Relaxed structures: P-3m1 MgBr2(0001) on I-42d CuInSe2(101)

12 cells of MgBr2(0001) on 4 of CuInSe2(101), with [1-210] along [010]; the film is strained by +0.9% and −2.0% in the plane and +0.9% along its normal. The learned potential PET-MAD placed the film on the substrate, for up to three pairs of terminations. DFT then relaxed up to 6 Å on each side of the interface, with the rest of the substrate held and the rest of the film rigid, and the same atoms of each slab alone.

The interface (72 Br, 40 Cu, 40 In, 36 Mg and 80 Se atoms), relaxed in r2SCAN+rVV10:
268
Lattice="-11.5721 0 0 0 -12.9748 0 0 0 57.6" pbc="T T F"
Se -10.187 -7.174 6.995
Se -4.401 -7.174 6.995
Se -7.294 -0.687 6.995
Se -1.508 -0.687 6.995
Se -6.971 -9.616 8.163
Se -1.185 -9.616 8.163
Se -9.864 -3.128 8.163
Se -4.078 -3.128 8.163
In -8.242 -11.801 8.371
In -2.456 -11.801 8.371
In -11.135 -5.314 8.371
In -5.349 -5.314 8.371
In -8.656 -7.819 8.937
In -2.87 -7.819 8.937
In -11.549 -1.331 8.937
In -5.763 -1.331 8.937
Se -10.252 -12.195 9.898
Se -4.465 -12.195 9.898
Se -7.359 -5.708 9.898
Se -1.572 -5.708 9.898
Cu -5.93 -10.26 10.22
Cu -0.144 -10.26 10.22
Cu -8.823 -3.772 10.22
Cu -3.037 -3.772 10.22
Se -10.28 -8.408 10.932
Se -4.494 -8.408 10.932
Se -7.387 -1.92 10.932
Se -1.601 -1.92 10.932
Cu -8.661 -12.945 11.561
Cu -2.875 -12.945 11.561
Cu -11.554 -6.458 11.561
Cu -5.768 -6.458 11.561
Se -7.245 -11.054 12.089
Se -1.458 -11.054 12.089
Se -10.137 -4.566 12.089
Se -4.351 -4.566 12.089
In -8.679 -9.031 12.883
In -2.893 -9.031 12.883
In -5.786 -2.544 12.883
In 0 -2.544 12.883
Se -7.058 -7.087 13.531
Se -1.272 -7.087 13.531
Se -9.951 -0.599 13.531
Se -4.165 -0.599 13.531
In -5.786 -11.63 14.178
In 0 -11.63 14.178
In -8.679 -5.142 14.178
In -2.893 -5.142 14.178
Se -10.126 -9.607 14.982
Se -4.34 -9.607 14.982
Se -7.233 -3.12 14.982
Se -1.446 -3.12 14.982
Cu -5.786 -7.741 15.473
Cu 0 -7.741 15.473
Cu -8.679 -1.253 15.473
Cu -2.893 -1.253 15.473
Se -7.407 -12.284 16.12
Se -1.621 -12.284 16.12
Se -10.3 -5.796 16.12
Se -4.514 -5.796 16.12
Cu -8.679 -10.339 16.768
Cu -2.893 -10.339 16.768
Cu -5.786 -3.852 16.768
Cu 0 -3.852 16.768
Se -7.233 -8.473 17.259
Se -1.446 -8.473 17.259
Se -10.126 -1.986 17.259
Se -4.34 -1.986 17.259
In -5.786 -12.938 18.062
In 0 -12.938 18.062
In -8.679 -6.451 18.062
In -2.893 -6.451 18.062
Se -9.951 -10.994 18.71
Se -4.165 -10.994 18.71
Se -7.058 -4.506 18.71
Se -1.272 -4.506 18.71
In -5.786 -9.049 19.357
In 0 -9.049 19.357
In -8.679 -2.562 19.357
In -2.893 -2.562 19.357
Se -10.126 -7.027 20.161
Se -4.34 -7.027 20.161
Se -7.233 -0.54 20.161
Se -1.446 -0.54 20.161
Cu -8.679 -11.648 20.652
Cu -2.893 -11.648 20.652
Cu -5.786 -5.16 20.652
Cu 0 -5.16 20.652
Se -7.407 -9.704 21.299
Se -1.621 -9.704 21.299
Se -10.3 -3.216 21.299
Se -4.514 -3.216 21.299
Cu -8.679 -7.759 21.947
Cu -2.893 -7.759 21.947
Cu -5.786 -1.272 21.947
Cu 0 -1.272 21.947
Se -10.126 -12.38 22.438
Se -4.34 -12.38 22.438
Se -7.233 -5.893 22.438
Se -1.446 -5.893 22.438
In -5.786 -10.358 23.241
In 0 -10.358 23.241
In -8.679 -3.87 23.241
In -2.893 -3.87 23.241
Se -9.951 -8.413 23.889
Se -4.165 -8.413 23.889
Se -7.058 -1.926 23.889
Se -1.272 -1.926 23.889
In -8.679 -12.956 24.536
In -2.893 -12.956 24.536
In -5.786 -6.469 24.536
In 0 -6.469 24.536
Se -7.233 -10.934 25.34
Se -1.446 -10.934 25.34
Se -10.126 -4.447 25.34
Se -4.34 -4.447 25.34
Cu -8.679 -9.068 25.831
Cu -2.893 -9.068 25.831
Cu -5.786 -2.58 25.831
Cu 0 -2.58 25.831
Se -7.407 -7.123 26.478
Se -1.621 -7.123 26.478
Se -10.3 -0.636 26.478
Se -4.514 -0.636 26.478
Cu -11.557 -11.66 27.107
Cu -5.782 -11.666 27.115
Cu -8.67 -5.175 27.114
Cu -2.883 -5.176 27.109
Se -10.118 -9.804 27.611
Se -4.344 -9.802 27.603
Se -7.234 -3.311 27.606
Se -1.441 -3.322 27.61
In -5.82 -7.823 28.431
In -0.022 -7.822 28.424
In -8.713 -1.334 28.433
In -2.914 -1.336 28.42
Se -7.142 -12.286 29.006
Se -1.347 -12.288 28.993
Se -10.026 -5.798 29.007
Se -4.25 -5.8 28.993
In -8.787 -10.372 29.802
In -3.001 -10.386 29.778
In -5.885 -3.878 29.78
In -0.119 -3.907 29.802
Se -1.566 -8.28 30.497
Se -7.366 -8.248 30.512
Se -10.271 -1.78 30.504
Se -4.445 -1.776 30.506
Cu -11.285 -12.423 30.621
Cu -5.497 -12.425 30.624
Cu -2.612 -5.964 30.612
Cu -8.388 -5.898 30.638
Cu -5.786 -9.683 31.297
Cu -0.004 -9.715 31.326
Cu -8.68 -3.19 31.313
Cu -2.891 -3.234 31.313
Se -4.165 -11.1 31.948
Se -9.944 -11.124 31.965
Se -1.282 -4.666 31.962
Se -7.038 -4.582 31.957
Br -1.224 -9.436 34.95
Br -10.89 -12.691 35.029
Br -7.01 -12.659 34.969
Br -3.129 -12.693 35.027
Br -8.924 -9.406 35.021
Br -5.095 -9.403 35.031
Br -10.849 -6.181 34.984
Br -3.172 -6.181 34.985
Br -8.95 -2.938 34.979
Br -5.073 -2.941 34.971
Br -7.011 -6.217 35.051
Br -1.22 -2.903 35.053
Mg -10.867 -10.498 36.492
Mg -7.012 -10.498 36.523
Mg -3.151 -10.503 36.495
Mg -8.941 -7.26 36.548
Mg -1.223 -7.255 36.461
Mg -10.867 -4.014 36.513
Mg -7.008 -4.014 36.488
Mg -3.155 -4.011 36.506
Mg -8.938 -0.768 36.494
Mg -5.081 -0.771 36.488
Mg -5.082 -7.259 36.556
Mg -1.225 -0.773 36.586
Br -8.941 -11.58 38.011
Br -5.08 -11.582 38.01
Br -1.223 -11.55 38.029
Br -10.887 -8.334 38.007
Br -3.131 -8.334 38.008
Br -8.937 -5.075 38.022
Br -5.08 -5.074 38.023
Br -1.225 -5.103 38.003
Br -10.845 -1.852 38.046
Br -3.175 -1.854 38.043
Br -7.008 -1.844 37.992
Br -7.012 -8.342 38.065
Br -10.866 -12.637 41.318
Br -7.008 -12.637 41.318
Br -3.151 -12.637 41.318
Br -8.937 -9.394 41.318
Br -5.08 -9.394 41.318
Br -1.222 -9.394 41.318
Br -10.866 -6.15 41.318
Br -7.008 -6.15 41.318
Br -3.151 -6.15 41.318
Br -8.937 -2.906 41.318
Br -5.08 -2.906 41.318
Br -1.222 -2.906 41.318
Mg -10.866 -10.471 42.825
Mg -7.008 -10.471 42.825
Mg -3.151 -10.471 42.825
Mg -8.937 -7.227 42.825
Mg -5.08 -7.227 42.825
Mg -1.222 -7.227 42.825
Mg -10.866 -3.983 42.825
Mg -7.008 -3.983 42.825
Mg -3.151 -3.983 42.825
Mg -8.937 -0.74 42.825
Mg -5.08 -0.74 42.825
Mg -1.222 -0.74 42.825
Br -8.937 -11.548 44.331
Br -5.08 -11.548 44.331
Br -1.222 -11.548 44.331
Br -10.866 -8.304 44.331
Br -7.008 -8.304 44.331
Br -3.151 -8.304 44.331
Br -8.937 -5.061 44.331
Br -5.08 -5.061 44.331
Br -1.222 -5.061 44.331
Br -10.866 -1.817 44.331
Br -7.008 -1.817 44.331
Br -3.151 -1.817 44.331
Br -10.868 -12.608 47.635
Br -7.011 -12.608 47.635
Br -3.154 -12.608 47.635
Br -8.94 -9.364 47.635
Br -5.082 -9.364 47.635
Br -1.225 -9.364 47.635
Br -10.868 -6.121 47.635
Br -7.011 -6.121 47.635
Br -3.154 -6.121 47.635
Br -8.94 -2.877 47.635
Br -5.082 -2.877 47.635
Br -1.225 -2.877 47.635
Mg -10.871 -10.439 49.141
Mg -7.014 -10.439 49.141
Mg -3.156 -10.439 49.141
Mg -8.942 -7.196 49.141
Mg -5.085 -7.196 49.141
Mg -1.228 -7.196 49.141
Mg -10.871 -3.952 49.141
Mg -7.014 -3.952 49.141
Mg -3.156 -3.952 49.141
Mg -8.942 -0.708 49.141
Mg -5.085 -0.708 49.141
Mg -1.228 -0.708 49.141
Br -8.939 -11.514 50.655
Br -5.082 -11.514 50.655
Br -1.224 -11.514 50.655
Br -10.868 -8.27 50.655
Br -7.01 -8.27 50.655
Br -3.153 -8.27 50.655
Br -8.939 -5.026 50.655
Br -5.082 -5.026 50.655
Br -1.224 -5.026 50.655
Br -10.868 -1.783 50.655
Br -7.01 -1.783 50.655
Br -3.153 -1.783 50.655

The strained slab of P-3m1 MgBr2(0001) alone (72 Br and 36 Mg atoms), relaxed in r2SCAN+rVV10:
108
Lattice="-11.5721 0 0 0 -12.9748 0 0 0 28.8" pbc="T T F"
Br -10.861 -12.691 6.602
Br -7.005 -12.693 6.598
Br -3.146 -12.694 6.599
Br -8.93 -9.45 6.6
Br -5.074 -9.449 6.598
Br -1.216 -9.447 6.6
Br -10.861 -6.203 6.6
Br -7.002 -6.205 6.597
Br -3.142 -6.201 6.599
Br -8.931 -2.962 6.601
Br -5.072 -2.965 6.6
Br -1.215 -2.958 6.597
Mg -10.863 -10.518 8.117
Mg -7.004 -10.522 8.111
Mg -3.149 -10.522 8.112
Mg -8.932 -7.277 8.109
Mg -5.075 -7.277 8.111
Mg -1.218 -7.276 8.112
Mg -10.861 -4.032 8.112
Mg -7.004 -4.035 8.112
Mg -3.144 -4.033 8.113
Mg -8.934 -0.791 8.112
Mg -5.077 -0.791 8.111
Mg -1.22 -0.787 8.113
Br -8.93 -11.597 9.615
Br -5.075 -11.598 9.617
Br -1.218 -11.593 9.619
Br -10.858 -8.351 9.615
Br -7.003 -8.351 9.614
Br -3.144 -8.351 9.616
Br -8.933 -5.108 9.614
Br -5.071 -5.107 9.615
Br -1.214 -5.11 9.616
Br -10.861 -1.86 9.619
Br -7.003 -1.865 9.619
Br -3.145 -1.864 9.616
Br -10.857 -12.558 12.867
Br -7 -12.558 12.867
Br -3.143 -12.558 12.867
Br -8.929 -9.314 12.867
Br -5.071 -9.314 12.867
Br -1.214 -9.314 12.867
Br -10.857 -6.07 12.867
Br -7 -6.07 12.867
Br -3.143 -6.07 12.867
Br -8.929 -2.827 12.867
Br -5.071 -2.827 12.867
Br -1.214 -2.827 12.867
Mg -10.857 -10.391 14.373
Mg -7 -10.391 14.373
Mg -3.143 -10.391 14.373
Mg -8.929 -7.147 14.373
Mg -5.071 -7.147 14.373
Mg -1.214 -7.147 14.373
Mg -10.857 -3.904 14.373
Mg -7 -3.904 14.373
Mg -3.143 -3.904 14.373
Mg -8.929 -0.66 14.373
Mg -5.071 -0.66 14.373
Mg -1.214 -0.66 14.373
Br -8.928 -11.468 15.879
Br -5.071 -11.468 15.879
Br -1.214 -11.468 15.879
Br -10.857 -8.224 15.879
Br -7 -8.224 15.879
Br -3.142 -8.224 15.879
Br -8.928 -4.981 15.879
Br -5.071 -4.981 15.879
Br -1.214 -4.981 15.879
Br -10.857 -1.737 15.879
Br -7 -1.737 15.879
Br -3.142 -1.737 15.879
Br -10.86 -12.528 19.184
Br -7.002 -12.528 19.184
Br -3.145 -12.528 19.184
Br -8.931 -9.284 19.184
Br -5.074 -9.284 19.184
Br -1.216 -9.284 19.184
Br -10.86 -6.041 19.184
Br -7.002 -6.041 19.184
Br -3.145 -6.041 19.184
Br -8.931 -2.797 19.184
Br -5.074 -2.797 19.184
Br -1.216 -2.797 19.184
Mg -10.862 -10.359 20.69
Mg -7.005 -10.359 20.69
Mg -3.148 -10.359 20.69
Mg -8.934 -7.116 20.69
Mg -5.076 -7.116 20.69
Mg -1.219 -7.116 20.69
Mg -10.862 -3.872 20.69
Mg -7.005 -3.872 20.69
Mg -3.148 -3.872 20.69
Mg -8.934 -0.628 20.69
Mg -5.076 -0.628 20.69
Mg -1.219 -0.628 20.69
Br -8.931 -11.434 22.203
Br -5.073 -11.434 22.203
Br -1.216 -11.434 22.203
Br -10.859 -8.19 22.203
Br -7.002 -8.19 22.203
Br -3.144 -8.19 22.203
Br -8.931 -4.946 22.203
Br -5.073 -4.946 22.203
Br -1.216 -4.946 22.203
Br -10.859 -1.703 22.203
Br -7.002 -1.703 22.203
Br -3.144 -1.703 22.203

The interface (72 Br, 40 Cu, 40 In, 36 Mg and 80 Se atoms), relaxed in r2SCAN+rVV10:
268
Lattice="-11.5721 0 0 0 -12.9748 0 0 0 57.6" pbc="T T F"
Se -9.963 -10.916 6.987
Se -4.178 -10.916 6.987
Se -7.071 -4.429 6.987
Se -1.284 -4.429 6.987
Cu -5.785 -12.295 7.761
Cu 0.001 -12.295 7.761
Cu -8.678 -5.808 7.761
Cu -2.892 -5.808 7.761
Cu -11.277 -9.599 8.355
Cu -5.491 -9.599 8.355
Cu -8.384 -3.112 8.355
Cu -2.598 -3.112 8.355
Se -10.268 -7.245 8.534
Se -4.482 -7.245 8.534
Se -7.375 -0.758 8.534
Se -1.589 -0.758 8.534
In -8.797 -11.588 9.179
In -3.01 -11.588 9.179
In -5.904 -5.101 9.179
In -0.118 -5.101 9.179
Se -7.141 -9.691 9.993
Se -1.355 -9.691 9.993
Se -10.034 -3.203 9.993
Se -4.248 -3.203 9.993
In -8.701 -7.666 10.582
In -2.915 -7.666 10.582
In -5.808 -1.179 10.582
In -0.022 -1.179 10.582
Se -10.117 -12.173 11.385
Se -4.331 -12.173 11.385
Se -7.224 -5.686 11.385
Se -1.438 -5.686 11.385
Cu -5.786 -10.321 11.877
Cu 0 -10.321 11.877
Cu -8.679 -3.834 11.877
Cu -2.893 -3.834 11.877
Se -10.3 -8.377 12.524
Se -4.514 -8.377 12.524
Se -7.407 -1.889 12.524
Se -1.621 -1.889 12.524
Cu -8.679 -12.92 13.171
Cu -2.893 -12.92 13.171
Cu -5.786 -6.432 13.171
Cu 0 -6.432 13.171
Se -7.233 -11.053 13.662
Se -1.446 -11.053 13.662
Se -10.126 -4.566 13.662
Se -4.34 -4.566 13.662
In -8.679 -9.031 14.466
In -2.893 -9.031 14.466
In -5.786 -2.544 14.466
In 0 -2.544 14.466
Se -7.058 -7.087 15.113
Se -1.272 -7.087 15.113
Se -9.951 -0.599 15.113
Se -4.165 -0.599 15.113
In -5.786 -11.63 15.761
In 0 -11.63 15.761
In -8.679 -5.142 15.761
In -2.893 -5.142 15.761
Se -10.126 -9.607 16.565
Se -4.34 -9.607 16.565
Se -7.233 -3.12 16.565
Se -1.446 -3.12 16.565
Cu -5.786 -7.741 17.055
Cu 0 -7.741 17.055
Cu -8.679 -1.253 17.055
Cu -2.893 -1.253 17.055
Se -7.407 -12.284 17.703
Se -1.621 -12.284 17.703
Se -10.3 -5.796 17.703
Se -4.514 -5.796 17.703
Cu -8.679 -10.339 18.35
Cu -2.893 -10.339 18.35
Cu -5.786 -3.852 18.35
Cu 0 -3.852 18.35
Se -7.233 -8.473 18.841
Se -1.446 -8.473 18.841
Se -10.126 -1.986 18.841
Se -4.34 -1.986 18.841
In -5.786 -12.938 19.645
In 0 -12.938 19.645
In -8.679 -6.451 19.645
In -2.893 -6.451 19.645
Se -9.951 -10.994 20.292
Se -4.165 -10.994 20.292
Se -7.058 -4.506 20.292
Se -1.272 -4.506 20.292
In -5.786 -9.049 20.94
In 0 -9.049 20.94
In -8.679 -2.562 20.94
In -2.893 -2.562 20.94
Se -10.126 -7.027 21.743
Se -4.34 -7.027 21.743
Se -7.233 -0.54 21.743
Se -1.446 -0.54 21.743
Cu -8.679 -11.648 22.234
Cu -2.893 -11.648 22.234
Cu -5.786 -5.16 22.234
Cu 0 -5.16 22.234
Se -7.407 -9.704 22.882
Se -1.621 -9.704 22.882
Se -10.3 -3.216 22.882
Se -4.514 -3.216 22.882
Cu -8.679 -7.759 23.529
Cu -2.893 -7.759 23.529
Cu -5.786 -1.272 23.529
Cu 0 -1.272 23.529
Se -10.126 -12.38 24.02
Se -4.34 -12.38 24.02
Se -7.233 -5.893 24.02
Se -1.446 -5.893 24.02
In -5.786 -10.358 24.824
In 0 -10.358 24.824
In -8.679 -3.87 24.824
In -2.893 -3.87 24.824
Se -9.951 -8.413 25.471
Se -4.165 -8.413 25.471
Se -7.058 -1.926 25.471
Se -1.272 -1.926 25.471
In -8.679 -12.956 26.119
In -2.893 -12.956 26.119
In -5.786 -6.469 26.119
In 0 -6.469 26.119
Se -7.244 -10.935 26.923
Se -1.459 -10.935 26.923
Se -4.347 -4.45 26.924
Se -10.141 -4.446 26.923
Cu -8.685 -9.055 27.445
Cu -2.892 -9.049 27.444
Cu -5.785 -2.568 27.441
Cu -0.007 -2.562 27.447
Se -7.399 -7.106 28.056
Se -1.601 -7.103 28.063
Se -10.288 -0.613 28.058
Se -4.496 -0.624 28.062
Cu -5.916 -11.755 28.778
Cu -0.141 -11.751 28.791
Cu -8.823 -5.268 28.785
Cu -3.023 -5.261 28.788
Se -10.268 -9.799 29.109
Se -4.47 -9.807 29.105
Se -7.371 -3.321 29.098
Se -1.578 -3.311 29.12
In -5.768 -7.689 30.039
In -8.642 -1.188 30.033
In -11.535 -7.66 30.052
In -2.872 -1.187 30.06
In -8.272 -10.219 30.642
In -5.377 -3.73 30.636
In -2.48 -10.182 30.659
In -11.159 -3.697 30.673
Se -6.958 -12.379 30.839
Se -4.082 -5.901 30.837
Se -1.192 -12.362 30.854
Se -9.854 -5.868 30.859
Se -7.321 -8.325 31.959
Se -1.513 -8.289 31.975
Se -4.412 -1.86 31.979
Se -10.207 -1.775 31.957
Br -9.672 -10.065 34.98
Br -5.788 -10.084 35.025
Br -3.887 -6.838 34.982
Br -0.015 -6.821 35.014
Br -5.832 -3.595 35.007
Br -1.94 -3.58 34.984
Br -7.739 -0.347 34.979
Br -0.038 -0.332 35.017
Br -1.974 -10.102 35.05
Br -7.744 -6.798 35.061
Br -9.66 -3.615 35.055
Br -3.871 -0.309 35.054
Mg -0.027 -11.152 36.529
Mg -7.735 -11.148 36.491
Mg -9.669 -7.9 36.528
Mg -5.806 -7.904 36.52
Mg -1.958 -7.902 36.505
Mg -3.88 -4.663 36.483
Mg -0.025 -4.663 36.536
Mg -9.669 -1.415 36.504
Mg -5.814 -1.411 36.507
Mg -1.95 -1.415 36.529
Mg -3.886 -11.149 36.59
Mg -7.744 -4.662 36.584
Br -9.659 -12.217 38.011
Br -5.832 -12.231 38.044
Br -7.741 -8.989 38.021
Br -3.881 -8.96 38.049
Br -0.025 -8.978 38.022
Br -5.789 -5.734 38.038
Br -1.963 -5.735 38.014
Br -7.737 -2.472 38.036
Br -3.885 -2.504 38.01
Br -0.025 -2.488 38.032
Br -1.942 -12.232 38.07
Br -9.681 -5.746 38.072
Br -9.667 -10.036 41.334
Br -5.81 -10.036 41.334
Br -1.953 -10.036 41.334
Br -7.739 -6.793 41.334
Br -3.881 -6.793 41.334
Br -0.024 -6.793 41.334
Br -9.667 -3.549 41.334
Br -5.81 -3.549 41.334
Br -1.953 -3.549 41.334
Br -7.739 -0.305 41.334
Br -3.881 -0.305 41.334
Br -0.024 -0.305 41.334
Mg -7.739 -11.113 42.84
Mg -3.881 -11.113 42.84
Mg -0.024 -11.113 42.84
Mg -9.667 -7.87 42.84
Mg -5.81 -7.87 42.84
Mg -1.952 -7.87 42.84
Mg -7.739 -4.626 42.84
Mg -3.881 -4.626 42.84
Mg -0.024 -4.626 42.84
Mg -9.667 -1.382 42.84
Mg -5.81 -1.382 42.84
Mg -1.952 -1.382 42.84
Br -9.667 -12.19 44.346
Br -5.81 -12.19 44.346
Br -1.952 -12.19 44.346
Br -7.739 -8.947 44.346
Br -3.881 -8.947 44.346
Br -0.024 -8.947 44.346
Br -9.667 -5.703 44.346
Br -5.81 -5.703 44.346
Br -1.952 -5.703 44.346
Br -7.739 -2.459 44.346
Br -3.881 -2.459 44.346
Br -0.024 -2.459 44.346
Br -9.67 -10.007 47.651
Br -5.812 -10.007 47.651
Br -1.955 -10.007 47.651
Br -7.741 -6.763 47.651
Br -3.884 -6.763 47.651
Br -0.026 -6.763 47.651
Br -9.67 -3.519 47.651
Br -5.812 -3.519 47.651
Br -1.955 -3.519 47.651
Br -7.741 -0.276 47.651
Br -3.884 -0.276 47.651
Br -0.026 -0.276 47.651
Mg -7.744 -11.082 49.157
Mg -3.886 -11.082 49.157
Mg -0.029 -11.082 49.157
Mg -9.672 -7.838 49.157
Mg -5.815 -7.838 49.157
Mg -1.958 -7.838 49.157
Mg -7.744 -4.594 49.157
Mg -3.886 -4.594 49.157
Mg -0.029 -4.594 49.157
Mg -9.672 -1.351 49.157
Mg -5.815 -1.351 49.157
Mg -1.958 -1.351 49.157
Br -9.669 -12.156 50.67
Br -5.812 -12.156 50.67
Br -1.955 -12.156 50.67
Br -7.74 -8.912 50.67
Br -3.883 -8.912 50.67
Br -0.026 -8.912 50.67
Br -9.669 -5.669 50.67
Br -5.812 -5.669 50.67
Br -1.955 -5.669 50.67
Br -7.74 -2.425 50.67
Br -3.883 -2.425 50.67
Br -0.026 -2.425 50.67
